Relaxed structures from a DFT study of an adatom of Ge on free-standing monolayer GeS (puckered)

They can include metastable forms and reference structures, such as a clean host or a free molecule. Learned potentials proposed many of the starting structures, and made any amorphous part.

A slab (Ge99S98, charge +2), relaxed in r2SCAN+rVV10:
197
Lattice="24.7314 0 0 0 32.2437 0 0 0 19" pbc="T T F"
Ge 0 0.048 7.504
Ge 0 27.322 7.526
Ge 7.145 0.033 7.847
Ge 17.587 0.033 7.848
Ge 3.636 0.128 7.774
Ge 21.095 0.128 7.775
Ge 3.51 27.578 7.832
Ge 21.221 27.579 7.835
S 1.758 30.711 7.823
S 22.973 30.711 7.824
Ge 3.587 4.638 7.932
Ge 21.144 4.638 7.932
Ge 0 4.676 7.924
Ge 0 22.866 7.926
Ge 10.595 27.622 7.945
Ge 14.137 27.622 7.946
Ge 7.053 27.655 7.933
Ge 17.678 27.655 7.935
Ge 10.625 32.233 7.895
Ge 14.107 32.233 7.896
Ge 7.108 4.614 7.966
Ge 10.617 4.619 7.979
Ge 14.115 4.619 7.979
Ge 17.623 4.614 7.965
Ge 3.547 22.895 7.963
Ge 21.184 22.895 7.964
Ge 7.053 22.963 8.017
Ge 10.591 23.01 8.043
Ge 14.14 23.01 8.043
Ge 17.678 22.964 8.018
S 1.771 3.014 8.145
S 22.96 3.014 8.145
Ge 0 9.177 8.054
Ge 3.55 9.175 8.061
Ge 7.077 9.173 8.076
Ge 10.602 9.182 8.083
Ge 14.129 9.182 8.084
Ge 17.655 9.173 8.077
Ge 21.182 9.175 8.062
Ge 0 13.734 8.107
Ge 3.54 13.739 8.114
Ge 7.075 13.747 8.127
Ge 10.603 13.75 8.135
Ge 14.129 13.75 8.136
Ge 17.656 13.748 8.128
Ge 21.191 13.739 8.115
Ge 0 18.297 8.062
Ge 3.541 18.309 8.077
Ge 7.076 18.335 8.101
Ge 17.655 18.335 8.101
Ge 21.19 18.309 8.076
Ge 10.602 18.357 8.111
Ge 14.129 18.357 8.111
S 1.808 25.898 8.099
S 22.923 25.898 8.101
S 5.304 30.693 8.091
S 19.428 30.693 8.092
S 5.319 2.98 8.204
S 8.852 2.987 8.235
S 12.366 2.99 8.246
S 15.879 2.987 8.235
S 19.413 2.98 8.204
S 8.844 30.626 8.187
S 12.366 30.609 8.215
S 15.888 30.626 8.189
S 1.773 7.549 8.319
S 5.305 7.543 8.342
S 19.426 7.543 8.343
S 22.958 7.549 8.319
S 1.775 21.307 8.303
S 19.42 21.334 8.35
S 22.957 21.307 8.303
S 8.793 26.046 8.285
S 12.366 26.024 8.288
S 15.938 26.046 8.287
S 5.256 26.067 8.283
S 19.476 26.068 8.286
S 8.837 7.554 8.353
S 12.366 7.562 8.357
S 15.894 7.554 8.353
S 1.77 12.124 8.408
S 5.308 12.132 8.42
S 8.838 12.136 8.433
S 12.366 12.137 8.437
S 15.894 12.136 8.433
S 19.424 12.133 8.421
S 22.961 12.125 8.408
S 1.772 16.709 8.405
S 5.313 16.726 8.422
S 8.845 16.746 8.44
S 15.887 16.746 8.44
S 19.419 16.725 8.422
S 22.959 16.709 8.405
S 12.366 16.759 8.447
S 5.312 21.333 8.35
S 8.828 21.401 8.381
S 12.366 21.423 8.387
S 15.904 21.402 8.38
S 0 28.227 9.797
S 0 0.717 9.875
Ge 1.602 29.89 9.962
Ge 23.13 29.89 9.963
S 3.505 0.654 10.105
S 21.227 0.655 10.105
S 7.075 0.664 10.171
S 10.604 0.664 10.209
S 14.127 0.664 10.209
S 17.656 0.664 10.172
S 0 5.214 10.245
S 0 23.67 10.217
S 6.99 28.428 10.218
S 10.579 28.353 10.243
S 14.152 28.353 10.244
S 17.742 28.428 10.22
S 3.409 28.534 10.174
S 21.323 28.535 10.176
S 3.529 5.194 10.259
S 7.069 5.208 10.291
S 10.602 5.229 10.305
S 14.129 5.229 10.305
S 17.662 5.208 10.291
S 21.203 5.194 10.259
S 3.511 23.688 10.26
S 21.22 23.688 10.262
S 7.026 23.754 10.311
S 10.578 23.776 10.334
S 14.153 23.776 10.335
S 17.706 23.754 10.311
Ge 1.848 2.358 10.408
Ge 22.884 2.358 10.408
S 0 9.796 10.37
S 3.534 9.802 10.377
S 7.065 9.806 10.393
S 10.598 9.813 10.403
S 14.133 9.813 10.403
S 17.666 9.807 10.394
S 21.197 9.801 10.377
S 0 14.417 10.415
S 3.535 14.423 10.422
S 7.071 14.434 10.435
S 10.602 14.439 10.443
S 14.129 14.439 10.443
S 17.66 14.434 10.436
S 21.196 14.423 10.423
S 0 19.045 10.358
S 3.531 19.052 10.375
S 7.069 19.075 10.399
S 10.6 19.112 10.404
S 14.132 19.112 10.404
S 17.662 19.076 10.398
S 21.2 19.052 10.375
Ge 5.31 30.124 10.423
Ge 19.422 30.125 10.425
Ge 5.333 2.268 10.49
Ge 8.859 2.28 10.529
Ge 12.366 2.277 10.542
Ge 15.872 2.28 10.529
Ge 19.398 2.269 10.49
Ge 1.751 25.27 10.467
Ge 22.981 25.269 10.468
Ge 8.836 29.987 10.514
Ge 12.365 29.953 10.536
Ge 15.895 29.987 10.516
Ge 1.775 6.83 10.598
Ge 5.309 6.816 10.624
Ge 8.838 6.832 10.642
Ge 12.366 6.843 10.649
Ge 15.893 6.832 10.642
Ge 19.423 6.816 10.625
Ge 22.957 6.83 10.598
Ge 1.763 20.649 10.638
Ge 22.969 20.649 10.638
Ge 5.249 25.313 10.6
Ge 19.482 25.312 10.602
Ge 8.801 25.371 10.605
Ge 12.365 25.376 10.612
Ge 15.93 25.371 10.607
Ge 1.767 11.411 10.701
Ge 5.3 11.417 10.714
Ge 8.832 11.42 10.729
Ge 12.366 11.423 10.734
Ge 15.899 11.421 10.729
Ge 19.431 11.417 10.715
Ge 22.965 11.411 10.702
Ge 1.766 16.027 10.719
Ge 5.3 16.036 10.733
Ge 8.836 16.046 10.748
Ge 15.896 16.046 10.748
Ge 19.431 16.036 10.733
Ge 22.966 16.027 10.719
Ge 5.294 20.663 10.674
Ge 8.823 20.701 10.696
Ge 12.366 20.723 10.698
Ge 15.908 20.702 10.695
Ge 19.438 20.664 10.673
Ge 12.366 16.051 10.753
Ge 0.001 31.276 11.496

A slab (Ge51S50, charge +1, net moment 1 μB), relaxed in rev-vdW-DF2:
101
Lattice="18.3517 0 0 0 21.881 0 0 0 19" pbc="T T F"
Ge 18.329 0.028 7.442
Ge 3.742 4.457 7.549
Ge 18.314 17.381 7.5
Ge 7.388 0.046 7.612
Ge 3.711 0.135 7.6
Ge 7.386 4.379 7.593
Ge 11.023 4.373 7.618
Ge 14.662 4.399 7.609
Ge 0.003 4.47 7.589
Ge 11.015 8.746 7.603
Ge 3.698 8.759 7.574
Ge 7.374 8.761 7.591
Ge 14.662 8.757 7.596
Ge 18.347 8.759 7.577
Ge -0.001 13.086 7.575
Ge 3.68 13.087 7.578
Ge 7.333 13.125 7.604
Ge 14.657 13.124 7.597
Ge 10.988 13.154 7.615
Ge 3.639 17.517 7.614
Ge 10.992 17.535 7.629
Ge 14.659 17.486 7.635
Ge 11.05 0.006 7.652
Ge 14.684 0.057 7.681
Ge 7.309 17.584 7.655
S 1.788 20.317 7.721
S 5.529 2.747 7.831
S 1.872 2.844 7.794
S 1.846 7.118 7.811
S 5.537 7.118 7.826
S 9.193 7.102 7.847
S 16.503 7.119 7.838
S 1.845 11.451 7.821
S 5.518 11.464 7.842
S 16.502 11.474 7.83
S 1.844 15.837 7.828
S 16.495 15.792 7.81
S 12.82 15.859 7.834
S 5.483 20.329 7.839
S 9.2 2.723 7.869
S 12.858 2.733 7.885
S 16.533 2.779 7.869
S 12.846 7.098 7.862
S 9.16 11.499 7.863
S 12.815 11.503 7.858
S 5.461 15.938 7.913
S 9.128 15.933 7.884
S 9.195 20.258 7.881
S 12.9 20.261 7.926
S 16.579 20.32 7.918
S 0.085 0.772 9.809
S 0.016 4.972 9.949
S 3.697 4.958 9.919
S -0.001 9.286 9.94
S 3.682 9.278 9.941
S 0.007 13.625 9.941
S 3.667 13.633 9.946
S 18.344 17.96 9.885
Ge 1.697 19.6 9.928
S 3.655 0.627 9.957
S 7.35 0.561 9.98
S 11.027 0.556 10.013
S 14.72 0.612 10.04
S 7.357 4.925 9.952
S 11.018 4.923 9.981
S 14.696 4.925 9.974
S 7.353 9.288 9.959
S 11.006 9.298 9.965
S 14.669 9.307 9.955
S 7.312 13.696 9.969
S 10.98 13.713 9.971
S 14.668 13.67 9.962
S 14.681 17.962 10.006
S 11.011 18.059 9.998
S 3.574 18.201 10.01
S 7.282 18.154 10.012
Ge 5.547 2.237 10.2
Ge 9.198 2.202 10.236
Ge 1.967 2.424 10.154
Ge 16.431 2.365 10.225
Ge 1.864 6.618 10.175
Ge 5.546 6.592 10.187
Ge 9.185 6.57 10.211
Ge 12.839 6.57 10.223
Ge 16.518 6.606 10.201
Ge 1.842 10.918 10.188
Ge 5.514 10.918 10.206
Ge 9.175 10.936 10.223
Ge 12.832 10.946 10.217
Ge 16.513 10.935 10.193
Ge 1.829 15.247 10.198
Ge 9.152 15.342 10.238
Ge 12.844 15.349 10.204
Ge 16.513 15.27 10.185
Ge 9.19 19.732 10.247
Ge 16.612 19.676 10.239
Ge 5.503 19.859 10.208
Ge 12.828 2.224 10.257
Ge 5.475 15.287 10.255
Ge 12.887 19.637 10.277
Ge 0.404 21.106 11.558

A slab (Ge99S98, charge +1, net moment 1 μB), relaxed in r2SCAN+rVV10:
197
Lattice="24.7314 0 0 0 32.2437 0 0 0 19" pbc="T T F"
Ge 24.7 32.215 7.469
Ge 7.123 0.006 7.647
Ge 3.592 0.071 7.612
Ge 24.683 27.473 7.572
Ge 21.168 0.013 7.712
Ge 7.126 4.605 7.701
Ge 10.647 4.59 7.727
Ge 24.729 4.636 7.732
Ge 3.6 4.652 7.682
Ge 0 22.92 7.711
Ge 3.529 22.934 7.738
Ge 21.183 22.934 7.712
Ge 17.644 22.955 7.731
Ge 21.167 27.541 7.666
Ge 3.496 27.601 7.696
Ge 7.033 27.642 7.736
Ge 10.574 27.61 7.722
Ge 14.113 27.589 7.706
Ge 17.648 27.564 7.678
S 1.744 30.65 7.746
Ge 10.633 32.214 7.686
Ge 14.15 32.204 7.707
Ge 17.671 32.209 7.722
Ge 14.159 4.58 7.753
Ge 17.669 4.577 7.771
Ge 21.19 4.576 7.771
Ge 0 9.174 7.783
Ge 3.552 9.182 7.769
Ge 7.098 9.187 7.774
Ge 10.628 9.182 7.786
Ge 14.154 9.175 7.799
Ge 17.678 9.161 7.809
Ge 21.195 9.165 7.803
Ge -0.001 13.75 7.798
Ge 3.538 13.752 7.797
Ge 7.077 13.758 7.803
Ge 10.611 13.762 7.811
Ge 14.14 13.761 7.815
Ge 17.666 13.759 7.814
Ge 21.196 13.754 7.807
Ge 3.535 18.336 7.782
Ge 7.065 18.347 7.794
Ge 21.191 18.343 7.774
Ge 24.729 18.334 7.772
Ge 10.59 18.359 7.798
Ge 14.119 18.365 7.796
Ge 17.654 18.357 7.786
Ge 7.039 22.975 7.767
Ge 10.569 22.991 7.768
Ge 14.107 22.975 7.751
S 1.805 3.037 7.945
S 22.94 25.907 7.943
S 5.296 30.666 7.927
S 5.334 2.994 7.96
S 8.872 2.977 7.994
S 12.396 2.965 8.025
S 15.917 2.958 8.05
S 22.993 2.963 8.045
S 1.77 21.33 8.05
S 22.959 21.337 8.039
S 19.408 25.938 7.969
S 1.766 25.97 7.988
S 12.334 25.997 8.034
S 15.877 25.976 8.01
S 8.844 30.613 7.982
S 12.38 30.595 8.003
S 15.917 30.593 8.007
S 19.46 30.612 8.011
S 22.992 30.66 7.958
S 19.441 2.956 8.062
S 19.444 7.538 8.105
S 1.779 7.56 8.053
S 5.325 7.57 8.052
S 8.858 7.567 8.063
S 12.388 7.563 8.081
S 15.914 7.553 8.097
S 22.968 7.551 8.086
S 1.77 12.14 8.098
S 5.309 12.145 8.098
S 15.905 12.149 8.122
S 19.431 12.147 8.119
S 22.964 12.141 8.107
S 8.845 12.15 8.107
S 12.376 12.152 8.116
S 1.767 16.733 8.093
S 5.302 16.737 8.103
S 8.831 16.747 8.113
S 19.421 16.748 8.101
S 22.959 16.737 8.092
S 12.357 16.758 8.115
S 15.886 16.758 8.11
S 19.414 21.347 8.051
S 5.294 21.35 8.078
S 8.805 21.387 8.092
S 12.332 21.385 8.083
S 15.871 21.364 8.067
S 8.78 26.029 8.055
S 5.248 26.051 8.081
S 0.094 0.737 9.809
S 3.544 0.686 9.923
S 24.697 28.256 9.885
Ge 1.615 29.875 9.911
S 14.146 0.639 10.018
S 17.678 0.636 10.037
S 7.089 0.675 9.957
S 10.617 0.656 9.993
S 21.226 0.657 10.035
S 0.028 5.248 10.041
S 7.092 5.241 10.017
S 10.621 5.243 10.041
S 3.564 5.251 10.004
S 3.509 23.674 10.041
S 14.11 23.705 10.047
S 17.654 23.685 10.026
S 21.191 23.673 10.01
S 24.725 23.658 10.01
S 21.204 28.226 9.965
S 10.576 28.327 10.021
S 14.131 28.297 10.009
S 17.677 28.275 9.982
S 7.003 28.398 10.024
S 3.442 28.481 10.025
S 14.146 5.241 10.066
S 17.675 5.234 10.084
S 21.223 5.221 10.079
S 0.01 9.831 10.09
S 3.545 9.832 10.079
S 7.081 9.839 10.086
S 10.612 9.842 10.098
S 14.143 9.842 10.109
S 17.676 9.837 10.115
S 21.206 9.837 10.108
S 0 14.441 10.101
S 3.534 14.438 10.102
S 7.068 14.441 10.11
S 10.601 14.45 10.117
S 14.132 14.457 10.119
S 17.663 14.459 10.116
S 21.197 14.45 10.109
S 3.527 19.048 10.085
S 7.057 19.061 10.096
S 10.582 19.081 10.098
S 14.114 19.085 10.094
S 17.653 19.076 10.085
S 21.192 19.064 10.072
S 24.725 19.053 10.071
S 7.025 23.719 10.068
S 10.561 23.726 10.065
Ge 1.884 2.394 10.227
Ge 23.008 29.935 10.243
Ge 15.903 2.246 10.348
Ge 5.35 2.293 10.254
Ge 8.872 2.279 10.293
Ge 12.389 2.257 10.324
Ge 22.923 2.314 10.325
Ge 1.801 6.867 10.345
Ge 5.34 6.86 10.343
Ge 1.74 25.26 10.312
Ge 12.348 25.321 10.347
Ge 15.89 25.299 10.326
Ge 19.424 25.293 10.293
Ge 22.954 25.265 10.275
Ge 19.463 29.842 10.304
Ge 12.373 29.915 10.314
Ge 15.915 29.887 10.31
Ge 8.836 29.963 10.303
Ge 5.301 30.081 10.257
Ge 19.412 2.257 10.36
Ge 15.905 6.85 10.395
Ge 19.439 6.838 10.4
Ge 8.86 6.852 10.356
Ge 12.382 6.853 10.377
Ge 22.98 6.854 10.378
Ge 1.778 11.443 10.397
Ge 5.312 11.446 10.397
Ge 22.974 11.447 10.407
Ge 8.846 11.451 10.408
Ge 12.376 11.452 10.417
Ge 15.907 11.451 10.422
Ge 19.438 11.451 10.42
Ge 1.767 16.048 10.401
Ge 5.3 16.047 10.409
Ge 8.832 16.054 10.418
Ge 12.363 16.064 10.421
Ge 15.896 16.07 10.417
Ge 19.431 16.065 10.409
Ge 22.966 16.056 10.401
Ge 1.759 20.654 10.367
Ge 5.287 20.658 10.389
Ge 8.813 20.68 10.399
Ge 12.347 20.693 10.392
Ge 15.886 20.69 10.379
Ge 19.425 20.677 10.366
Ge 22.96 20.665 10.357
Ge 5.251 25.29 10.38
Ge 8.797 25.332 10.362
Ge 0.44 31.413 11.531

A slab (Ge51S50), relaxed in rev-vdW-DF2:
101
Lattice="18.3517 0 0 0 21.881 0 0 0 19" pbc="T T F"
Ge 18.337 0.017 7.451
Ge 7.428 4.367 7.528
Ge 0.026 4.473 7.543
Ge 3.775 4.48 7.486
Ge -0.001 8.77 7.509
Ge 3.704 8.754 7.482
Ge 7.388 8.789 7.494
Ge 11.035 8.786 7.519
Ge 14.68 8.787 7.531
Ge 3.665 13.09 7.504
Ge 7.313 13.086 7.485
Ge 10.969 13.16 7.534
Ge 7.426 0.044 7.603
Ge 3.702 0.107 7.586
Ge 11.064 4.358 7.572
Ge 14.68 4.394 7.579
Ge 0.011 13.134 7.556
Ge 14.667 13.19 7.581
Ge 10.969 17.468 7.583
Ge 3.643 17.563 7.623
Ge 7.307 17.565 7.617
S 1.842 7.119 7.72
S 5.549 7.122 7.711
S 9.219 7.137 7.743
S 5.482 11.442 7.72
S 9.124 11.441 7.7
S 1.841 11.455 7.742
S 12.758 15.753 7.72
Ge 14.62 17.432 7.7
Ge 18.295 17.475 7.658
Ge 11.142 21.827 7.708
S 9.246 2.711 7.832
S 5.562 2.758 7.773
S 16.547 2.789 7.842
S 1.91 2.88 7.753
S 12.868 7.132 7.783
S 16.511 7.133 7.769
S 12.842 11.537 7.758
S 16.517 11.522 7.772
S 16.53 15.797 7.831
S 9.096 15.887 7.81
S 1.788 20.302 7.775
S 5.511 20.337 7.823
Ge 14.756 21.858 7.787
S 12.888 2.727 7.882
S 1.835 15.906 7.85
S 5.455 15.94 7.851
S 9.234 20.253 7.881
S 12.966 20.189 8.047
S 16.655 20.338 8.171
S 0.15 0.848 9.772
S 3.729 5.002 9.846
S 3.683 9.262 9.845
S 3.691 0.653 9.925
S 0.034 4.999 9.896
S 7.389 4.962 9.87
S 11.036 4.97 9.915
S 14.709 4.964 9.932
S 0.006 9.298 9.869
S 7.348 9.294 9.853
S 11.016 9.346 9.872
S 14.681 9.344 9.882
S 0.042 13.62 9.924
S 3.676 13.614 9.87
S 7.282 13.625 9.854
S 10.919 13.607 9.872
S 14.669 13.691 9.949
S 7.383 0.583 9.958
S 11.062 0.565 10.044
S 14.529 17.616 10.048
S 10.963 17.958 9.965
S 7.291 18.125 9.975
S 3.624 18.214 10.003
Ge 1.685 19.614 10.011
S 14.751 0.664 10.107
Ge 5.572 2.257 10.143
Ge 1.998 2.451 10.126
Ge 1.886 6.644 10.087
Ge 5.574 6.635 10.075
Ge 9.203 6.617 10.108
Ge 12.855 6.616 10.143
Ge 16.537 6.634 10.132
Ge 1.856 10.918 10.101
Ge 5.512 10.911 10.089
Ge 9.173 10.987 10.073
Ge 12.836 11 10.114
Ge 16.526 10.962 10.121
Ge 12.851 15.414 10.123
S 0.031 17.944 10.072
Ge 9.234 2.212 10.204
Ge 16.49 2.404 10.205
Ge 1.855 15.242 10.192
Ge 5.485 15.25 10.175
Ge 9.144 15.235 10.157
Ge 16.524 15.275 10.19
Ge 9.205 19.67 10.23
Ge 5.524 19.843 10.19
Ge 12.854 2.252 10.262
Ge 12.933 19.405 10.363
Ge 16.743 19.781 10.539
Ge 0.437 21.195 11.549

A slab (Ge99S98), relaxed in r2SCAN+rVV10:
197
Lattice="24.7314 0 0 0 32.2437 0 0 0 19" pbc="T T F"
Ge 24.726 32.231 7.477
Ge 3.566 0.039 7.605
Ge 7.126 0.004 7.615
Ge 14.095 27.549 7.644
Ge 17.617 27.465 7.606
Ge 7.155 4.616 7.672
Ge 10.69 4.582 7.705
Ge 14.213 4.551 7.746
Ge 0.025 4.663 7.715
Ge 3.634 4.693 7.652
Ge 10.573 18.338 7.746
Ge 3.511 22.942 7.721
Ge 14.071 22.907 7.661
Ge 17.595 22.932 7.67
Ge 0.005 22.952 7.726
Ge 7.02 22.965 7.718
Ge 10.543 22.952 7.694
Ge 21.175 22.982 7.718
Ge 21.106 27.448 7.718
Ge 24.63 27.545 7.729
Ge 3.475 27.629 7.716
Ge 7.013 27.634 7.696
Ge 10.56 27.593 7.661
Ge 10.661 32.21 7.655
Ge 14.216 32.183 7.698
Ge 17.71 4.554 7.779
Ge 21.207 4.58 7.774
Ge 0.01 9.2 7.773
Ge 3.571 9.214 7.751
Ge 7.129 9.214 7.75
Ge 10.659 9.193 7.764
Ge 14.18 9.184 7.784
Ge 17.697 9.177 7.803
Ge 21.208 9.186 7.8
Ge 0.002 13.776 7.795
Ge 3.539 13.768 7.783
Ge 7.081 13.767 7.778
Ge 10.619 13.775 7.782
Ge 14.152 13.782 7.79
Ge 17.677 13.785 7.8
Ge 21.202 13.783 7.804
Ge 3.527 18.347 7.767
Ge 7.051 18.334 7.753
Ge 14.104 18.364 7.752
Ge 17.655 18.382 7.756
Ge 21.192 18.378 7.763
Ge 24.723 18.366 7.772
S 19.319 25.774 7.834
S 1.736 30.637 7.803
Ge 17.794 32.112 7.782
Ge 21.225 32.185 7.802
S 5.359 3.023 7.928
S 1.847 3.094 7.931
S 15.814 25.904 7.926
S 8.86 30.619 7.939
S 5.307 30.666 7.909
S 8.904 2.986 7.964
S 12.437 2.953 8.011
S 23.02 2.995 8.036
S 1.796 7.595 8.032
S 5.352 7.609 8.023
S 8.886 7.588 8.036
S 1.77 21.325 8.035
S 5.277 21.346 8.038
S 12.285 21.326 8.005
S 15.821 21.287 7.977
S 8.775 21.358 8.027
S 19.411 21.359 8.003
S 22.957 21.368 8.036
S 22.965 25.862 7.951
S 1.737 26.022 8.044
S 5.234 26.048 8.049
S 8.764 26.017 7.992
S 12.302 25.968 7.956
S 12.412 30.595 7.962
S 15.966 30.561 8.002
S 15.966 2.932 8.061
S 19.476 2.952 8.094
S 12.417 7.573 8.061
S 15.938 7.568 8.088
S 19.461 7.561 8.103
S 22.982 7.579 8.079
S 1.771 12.16 8.087
S 5.311 12.157 8.075
S 8.854 12.162 8.076
S 12.389 12.17 8.088
S 15.918 12.172 8.103
S 19.442 12.174 8.111
S 22.969 12.168 8.103
S 5.289 16.73 8.072
S 8.813 16.726 8.067
S 12.343 16.741 8.065
S 1.757 16.75 8.081
S 15.887 16.772 8.07
S 19.426 16.773 8.081
S 22.958 16.762 8.086
S 19.555 30.519 8.14
S 23.075 30.704 8.164
S 0.161 0.818 9.789
S 3.575 0.708 9.901
S 7.114 0.686 9.919
S 17.584 23.608 9.944
S 17.632 28.147 9.919
S 14.115 28.249 9.948
S 10.643 0.648 9.964
S 14.183 0.61 10.01
S 10.651 5.248 10.016
S 0.057 5.284 10.027
S 3.601 5.3 9.977
S 7.121 5.265 9.987
S 7.045 19.05 10.05
S 10.556 19.055 10.041
S 14.084 19.063 10.046
S 17.64 19.098 10.045
S 0.007 23.645 10.019
S 14.054 23.635 9.951
S 3.516 23.671 10.018
S 7.021 23.706 10.013
S 10.536 23.69 9.984
S 21.159 23.695 10.009
S 21.088 27.819 9.995
S 10.579 28.309 9.958
S 7.018 28.387 9.982
S 3.467 28.492 10.019
Ge 1.579 29.886 9.997
S 17.729 0.605 10.081
S 21.279 0.694 10.101
S 14.177 5.241 10.052
S 21.247 5.249 10.081
S 17.699 5.25 10.086
S 0.021 9.857 10.082
S 3.56 9.855 10.064
S 7.101 9.863 10.064
S 10.633 9.862 10.073
S 14.159 9.865 10.09
S 17.688 9.864 10.107
S 21.216 9.865 10.105
S 7.066 14.442 10.084
S -0.001 14.465 10.096
S 3.532 14.45 10.086
S 10.6 14.455 10.086
S 14.136 14.481 10.089
S 17.666 14.49 10.096
S 21.197 14.48 10.103
S 3.527 19.049 10.065
S 21.181 19.097 10.052
S 24.72 19.075 10.067
S 24.684 28.264 10.068
Ge 5.37 2.301 10.22
Ge 1.927 2.425 10.225
Ge 15.849 25.219 10.242
Ge 19.365 25.335 10.191
Ge 5.309 30.069 10.239
Ge 12.428 2.23 10.306
Ge 8.899 2.274 10.26
Ge 22.99 2.351 10.326
Ge 1.829 6.899 10.325
Ge 5.375 6.893 10.315
Ge 8.892 6.861 10.326
Ge 1.763 20.672 10.347
Ge 5.284 20.66 10.347
Ge 8.8 20.667 10.335
Ge 12.319 20.673 10.32
Ge 15.85 20.701 10.298
Ge 19.405 20.721 10.316
Ge 22.951 20.701 10.342
Ge 1.739 25.257 10.34
Ge 5.253 25.29 10.338
Ge 8.792 25.312 10.293
Ge 12.329 25.272 10.26
Ge 22.942 25.28 10.279
Ge 15.947 29.785 10.281
Ge 8.846 29.945 10.254
Ge 12.389 29.88 10.262
Ge 15.951 2.204 10.359
Ge 19.445 2.253 10.401
Ge 12.414 6.85 10.354
Ge 15.928 6.855 10.385
Ge 19.461 6.854 10.399
Ge 23.005 6.877 10.373
Ge 1.79 11.464 10.384
Ge 5.328 11.465 10.374
Ge 8.866 11.472 10.377
Ge 12.393 11.474 10.389
Ge 15.919 11.476 10.403
Ge 19.448 11.478 10.41
Ge 22.985 11.472 10.401
Ge 1.769 16.07 10.385
Ge 5.301 16.056 10.379
Ge 8.828 16.058 10.376
Ge 12.358 16.081 10.374
Ge 15.895 16.103 10.377
Ge 19.431 16.102 10.386
Ge 22.966 16.087 10.39
Ge 19.569 29.547 10.395
Ge 23.111 30.121 10.506
Ge 0.423 31.483 11.523

A slab (Ge51S50, charge -1, net moment 1 μB), relaxed in r2SCAN+rVV10:
101
Lattice="17.6653 0 0 0 23.0312 0 0 0 19" pbc="T T F"
Ge 17.528 0.072 7.462
Ge 3.587 4.633 7.637
Ge 17.607 4.672 7.618
Ge 3.542 9.198 7.611
Ge 7.062 9.215 7.623
Ge 10.583 9.187 7.608
Ge 14.091 9.158 7.594
Ge 17.658 9.174 7.597
Ge 10.631 13.742 7.591
Ge 14.168 13.716 7.591
Ge 17.65 13.728 7.635
Ge 7.112 13.789 7.626
Ge 7.072 4.54 7.694
Ge 10.513 4.502 7.698
Ge 14.003 4.605 7.659
Ge 3.545 13.843 7.713
Ge 10.633 18.306 7.701
Ge 3.577 23.02 7.706
S 8.873 12.105 7.845
Ge 0.087 18.356 7.774
Ge 7.106 18.354 7.837
Ge 14.161 18.366 7.752
Ge 14.038 22.998 7.778
S 1.748 3.08 7.896
S 12.327 7.541 7.905
S 1.77 7.566 7.895
S 5.303 7.585 7.922
S 8.811 7.59 7.924
S 15.879 7.557 7.886
S 12.404 12.114 7.87
S 15.9 12.064 7.868
S 1.787 12.162 7.915
S 5.297 12.195 7.916
S 8.895 16.683 7.934
S 12.424 16.693 7.903
S 1.64 21.621 7.928
Ge 10.481 22.895 7.853
S 12.298 2.938 8.035
S 5.294 2.976 8.023
S 15.822 3.054 7.955
S 1.724 16.63 7.98
S 5.364 16.638 7.951
S 15.966 16.791 8.035
Ge 3.55 18.253 7.986
S 15.909 21.483 8.049
Ge 6.879 22.766 7.986
S 8.772 2.888 8.064
S 12.331 21.365 8.13
S 8.741 21.287 8.239
S 5.015 21.274 8.425
S 17.608 0.928 9.763
S 3.52 5.317 9.933
S 14.085 5.313 9.945
S 17.637 5.326 9.914
S 0.004 9.836 9.894
S 14.121 9.813 9.889
S 3.539 9.876 9.901
S 7.069 9.907 9.91
S 10.605 9.871 9.897
S 17.627 14.31 9.935
S 7.14 14.365 9.902
S 10.661 14.375 9.884
S 14.167 14.39 9.893
S 3.427 0.823 9.985
S 7.049 5.315 9.969
S 10.55 5.294 9.966
S 3.54 14.463 10.021
S 10.663 18.912 10.02
S 14.154 18.952 10.039
S 10.541 0.642 10.13
S 14.101 0.716 10.064
S 7.08 18.838 10.118
S 0.18 19.168 10.088
S 6.977 0.653 10.197
Ge 1.765 2.514 10.212
Ge 1.753 6.936 10.2
Ge 5.294 6.934 10.226
Ge 8.81 6.93 10.233
Ge 12.307 6.92 10.216
Ge 15.859 6.935 10.195
Ge 15.887 11.437 10.171
Ge 1.763 11.473 10.199
Ge 5.302 11.52 10.202
Ge 8.85 11.529 10.156
Ge 12.38 11.462 10.176
Ge 8.866 15.988 10.225
Ge 12.401 16.007 10.193
Ge 1.714 21.026 10.191
Ge 5.266 2.336 10.347
Ge 15.761 2.442 10.265
Ge 1.709 15.991 10.282
Ge 15.928 15.958 10.29
Ge 5.349 16.14 10.286
S 3.589 18.334 10.304
Ge 16.074 20.746 10.324
Ge 8.771 2.248 10.389
Ge 12.28 2.279 10.353
Ge 12.393 20.507 10.401
Ge 8.763 20.363 10.497
Ge 4.29 20.529 10.671
Ge 0.109 22.444 11.538
